Relaxed structures: AuSn with Zn on 5 of 10 Au sites and Ga on 5 of 10 Sn sites

The cell and atoms relaxed within their starting symmetry. The learned potential PET-MAD chose the sites of any additives.

The crystal (Au5Ga5Sn5Zn5), relaxed in r2SCAN:
20
Lattice="6.6776 0.0843 0.1845 0.0826 7.3536 -0.0412 -0.1505 -3.7327 8.2483" pbc="T T T"
Ga 5.868 2.612 0.808
Ga 2.101 1.127 1.132
Au 1.352 3.609 1.688
Zn 4.684 0.554 1.871
Sn 3.785 4.858 2.42
Sn 0.305 6.069 2.484
Au 2.619 -0.01 3.378
Zn 6.008 3.056 3.434
Ga 1.815 2.555 4.098
Ga 4.637 1.165 4.51
Zn 0.471 0.414 4.803
Au 3.937 3.679 5.004
Ga 3.108 -1.148 5.623
Sn 6.257 -2.444 5.795
Au 5.265 0.001 6.77
Zn 2.094 4.184 6.793
Sn 1.037 1.199 7.429
Sn 4.215 2.466 7.603
Zn 3.169 -0.651 8.211
Au 6.517 -3.61 8.423
